Relaxed point defects in Y2Be2O5 (P-1)

Each is one defect in a periodic cell, named by the atoms that it adds and removes. Nearby atoms may have rearranged, and its site needn't be the most stable one. Unless it was free, the lattice is the bulk crystal's, which may come from another functional.

One interstitial H atom (Be20HO50Y20, charge +1), loosely relaxed in r2SCAN:
91
Lattice="-7.3978 6.5776 -0.3074 0.1286 2.9317 -9.9768 -10.2592 -6.3204 0.2799" pbc="T T T"
O -9.737 7.46 -9.66
O -6.199 7.4 -9.641
O -5.843 0.915 -9.32
O -12.92 1.021 -9.34
O -9.5 0.982 -9.232
Y -2.721 5.023 -9.175
Y -6.227 5.094 -9.213
Y -13.291 5.208 -9.165
Y -9.755 5.177 -9.192
Y -9.44 -1.333 -8.889
Be -2.262 1.739 -8.06
Be -5.741 1.797 -8.051
Be -16.359 1.935 -8.07
Be -12.652 1.929 -8.134
O -6.32 3.234 -7.978
O -2.771 3.194 -7.976
Be -9.839 1.826 -7.906
O -13.249 3.337 -7.922
O -9.738 3.396 -7.926
O -4.47 5.425 -7.812
O -11.507 5.592 -7.818
O -7.938 5.56 -7.848
O -9.431 -3.167 -7.671
O -11.199 -0.992 -7.515
O -7.648 -0.943 -7.493
O -11.444 1.583 -7.143
O -4.921 1.437 -6.799
O -1.398 1.379 -6.828
O -15.515 1.556 -6.828
Be -8.206 6.629 -6.743
O -8.793 1.335 -6.574
Be -11.291 0.166 -6.495
Be -4.349 0.096 -6.411
Be -14.978 0.197 -6.446
Y -4.463 3.621 -6.358
Y -11.518 3.83 -6.366
Y -7.972 3.809 -6.439
Be -7.938 0.019 -6.348
Y -7.665 -2.853 -6.055
Y -11.199 -2.783 -6.091
H -9.193 1.673 -5.741
O -8.066 5.958 -5.349
O -7.725 -0.555 -4.969
O -4.183 -0.567 -5.012
O -14.784 -0.403 -5.036
O -11.237 -0.336 -5.048
O -9.746 3.573 -5.048
O -6.281 3.642 -5.011
O -2.713 3.615 -4.992
O -13.307 3.696 -4.999
O -9.477 -2.777 -4.679
Y -9.84 6.033 -3.923
Y -6.313 5.956 -3.925
Y -9.531 -0.511 -3.588
Y -5.995 -0.534 -3.595
Y -13.049 -0.414 -3.648
Be -6.117 3.023 -3.6
Be -2.569 2.984 -3.586
Be -13.188 3.118 -3.566
Be -9.614 3.055 -3.601
Be -9.297 -3.402 -3.27
O -2.009 1.634 -3.185
O -9.062 1.698 -3.221
O -5.57 1.668 -3.188
O -16.149 1.825 -3.186
O -12.638 1.77 -3.158
O -6.334 4.129 -2.514
O -9.872 4.17 -2.547
O -8.059 6.359 -2.36
O -6.046 -2.351 -2.184
O -9.522 -2.315 -2.167
O -13.077 -2.247 -2.221
O -4.187 -0.164 -2.042
O -11.255 -0.077 -2.041
O -7.728 -0.119 -2.007
O -14.781 -0.003 -2.044
Be -4.684 1.307 -1.975
Be -1.14 1.25 -1.963
Be -11.76 1.386 -1.953
Be -8.206 1.351 -1.978
Be -15.269 1.468 -1.965
Y -8.079 4.516 -1.155
Y -4.225 -2.03 -0.862
Y -14.817 -1.854 -0.86
Y -11.291 -1.945 -0.86
Y -7.779 -1.925 -0.758
O -8.123 2.232 -0.703
O -4.581 2.168 -0.689
O -11.653 2.253 -0.668
O -11.319 -4.229 -0.385
O -7.783 -4.243 -0.36

One interstitial H atom (Be20HO50Y20, charge -1), loosely relaxed in r2SCAN:
91
Lattice="-7.3978 6.5776 -0.3074 0.1286 2.9317 -9.9768 -10.2592 -6.3204 0.2799" pbc="T T T"
O -9.74 7.389 -9.599
O -6.229 7.45 -9.627
O -5.95 0.934 -9.288
O -12.946 1.034 -9.341
O -9.38 1.012 -9.335
Y -2.737 5.029 -9.17
Y -9.779 5.092 -9.133
Y -13.324 5.232 -9.144
Y -6.225 5.157 -9.137
Y -9.48 -1.233 -8.768
Be -16.385 1.979 -8.052
Be -2.267 1.706 -8.024
Be -12.869 1.872 -8.027
O -2.784 3.156 -8.006
O -13.332 3.355 -7.976
O -6.192 3.378 -7.957
Be -9.142 1.732 -7.942
Be -6.153 1.758 -7.841
O -9.716 3.221 -7.844
O -11.497 5.51 -7.772
O -8.012 5.532 -7.791
O -4.42 5.479 -7.79
O -9.493 -3.144 -7.647
O -11.321 -1.008 -7.516
O -7.648 -1.024 -7.479
O -7.715 1.576 -7.145
H -9.649 0.519 -6.793
O -4.975 1.39 -6.781
O -1.412 1.379 -6.782
O -12.046 1.49 -6.791
O -15.506 1.586 -6.847
Be -8.25 6.618 -6.693
Be -11.234 0.199 -6.467
Be -7.946 0.173 -6.479
Be -4.382 0.059 -6.393
Be -14.917 0.249 -6.426
Y -4.483 3.56 -6.428
Y -11.532 3.654 -6.36
Y -7.961 3.744 -6.372
Y -7.676 -2.805 -6.065
Y -11.241 -2.742 -6.066
O -8.071 5.992 -5.29
O -4.187 -0.554 -4.977
O -11.263 -0.48 -5.012
O -7.746 -0.408 -5.023
O -14.796 -0.339 -5.005
O -2.77 3.582 -4.977
O -9.772 3.662 -4.981
O -6.243 3.684 -4.97
O -13.344 3.768 -4.982
O -9.469 -2.781 -4.695
Y -9.869 6.017 -3.891
Y -6.321 5.959 -3.918
Y -9.528 -0.457 -3.651
Y -13.044 -0.397 -3.668
Y -6.009 -0.507 -3.637
Be -6.103 3.043 -3.576
Be -2.593 2.985 -3.565
Be -9.659 3.086 -3.554
Be -13.159 3.151 -3.573
Be -9.335 -3.386 -3.28
O -5.567 1.685 -3.179
O -16.214 1.838 -3.151
O -12.598 1.8 -3.187
O -2.031 1.638 -3.148
O -9.109 1.738 -3.142
O -6.36 4.13 -2.481
O -9.925 4.189 -2.479
O -8.081 6.359 -2.306
O -9.565 -2.275 -2.212
O -6 -2.336 -2.18
O -13.082 -2.223 -2.21
O -7.726 -0.111 -2.031
O -4.209 -0.141 -1.986
O -14.808 0.01 -2.04
O -11.262 -0.041 -2.013
Be -8.23 1.346 -1.938
Be -4.72 1.319 -1.944
Be -1.14 1.264 -1.936
Be -11.754 1.424 -1.949
Be -15.339 1.463 -1.931
Y -8.123 4.503 -1.129
Y -7.765 -1.968 -0.829
Y -11.289 -1.898 -0.827
Y -14.821 -1.829 -0.839
Y -4.269 -1.971 -0.747
O -4.631 2.207 -0.678
O -11.666 2.282 -0.651
O -8.13 2.204 -0.645
O -11.304 -4.185 -0.374
O -7.824 -4.258 -0.342

One interstitial H atom (Be20HO50Y20, atomic moments summing to 0.5 μB), loosely relaxed in r2SCAN:
91
Lattice="-7.3978 6.5776 -0.3074 0.1286 2.9317 -9.9768 -10.2592 -6.3204 0.2799" pbc="T T T"
O -9.732 7.441 -9.635
O -6.21 7.4 -9.634
O -12.997 0.938 -9.285
O -5.848 0.884 -9.311
O -9.444 0.984 -9.21
Y -2.719 5.02 -9.196
Y -13.257 5.08 -9.215
Y -9.782 5.104 -9.222
Y -6.233 5.089 -9.206
Y -9.435 -1.321 -8.9
Be -12.598 1.981 -8.221
Be -5.746 1.77 -8.051
Be -16.391 1.931 -8.057
Be -2.255 1.732 -8.046
O -6.321 3.214 -7.979
O -2.773 3.186 -7.963
Be -9.817 1.84 -7.904
O -9.669 3.403 -7.86
O -7.943 5.563 -7.853
O -13.319 3.301 -7.819
O -4.489 5.405 -7.805
O -11.52 5.552 -7.837
O -9.445 -3.164 -7.67
O -11.202 -0.989 -7.529
O -7.621 -0.978 -7.51
O -11.401 1.594 -7.176
O -4.909 1.42 -6.804
O -1.381 1.39 -6.817
O -15.594 1.531 -6.796
Be -8.196 6.634 -6.749
O -8.738 1.323 -6.568
Be -11.288 0.177 -6.521
Be -7.901 -0.009 -6.374
Be -4.355 0.067 -6.433
Be -15.005 0.185 -6.448
Y -4.462 3.61 -6.363
Y -11.518 3.818 -6.365
Y -7.97 3.819 -6.422
Y -7.673 -2.869 -6.051
Y -11.203 -2.765 -6.096
H -9.13 1.605 -5.717
O -8.059 5.968 -5.349
O -11.236 -0.319 -5.071
O -7.708 -0.574 -4.986
O -4.173 -0.573 -5.026
O -14.786 -0.405 -5.036
O -9.752 3.623 -5.023
O -6.265 3.645 -5.001
O -2.715 3.628 -4.978
O -13.305 3.714 -4.978
O -9.508 -2.754 -4.655
Y -9.84 6.036 -3.918
Y -6.311 5.96 -3.923
Y -13.042 -0.419 -3.653
Y -9.529 -0.518 -3.599
Y -5.983 -0.548 -3.604
Be -6.123 3.022 -3.593
Be -2.552 3.007 -3.563
Be -13.207 3.13 -3.552
Be -9.595 3.079 -3.591
O -9.022 1.718 -3.252
Be -9.332 -3.382 -3.243
O -2.022 1.642 -3.179
O -5.584 1.662 -3.194
O -16.17 1.84 -3.189
O -12.713 1.763 -3.156
O -6.35 4.123 -2.508
O -9.861 4.187 -2.531
O -8.061 6.375 -2.346
O -6.04 -2.336 -2.173
O -13.064 -2.22 -2.2
O -9.543 -2.292 -2.141
O -4.183 -0.161 -2.062
O -14.818 -0.014 -2.073
O -11.227 -0.04 -2.143
O -7.725 -0.122 -2.02
Be -4.693 1.302 -1.987
Be -1.142 1.278 -1.956
Be -11.775 1.403 -1.98
Be -8.191 1.351 -1.998
Be -15.275 1.466 -1.984
Y -8.089 4.521 -1.138
Y -4.226 -2.011 -0.825
Y -7.778 -1.937 -0.751
Y -14.816 -1.842 -0.846
Y -11.312 -1.797 -0.785
O -11.615 2.34 -0.757
O -8.121 2.22 -0.713
O -4.6 2.16 -0.702
O -7.782 -4.256 -0.378
O -11.317 -4.194 -0.387
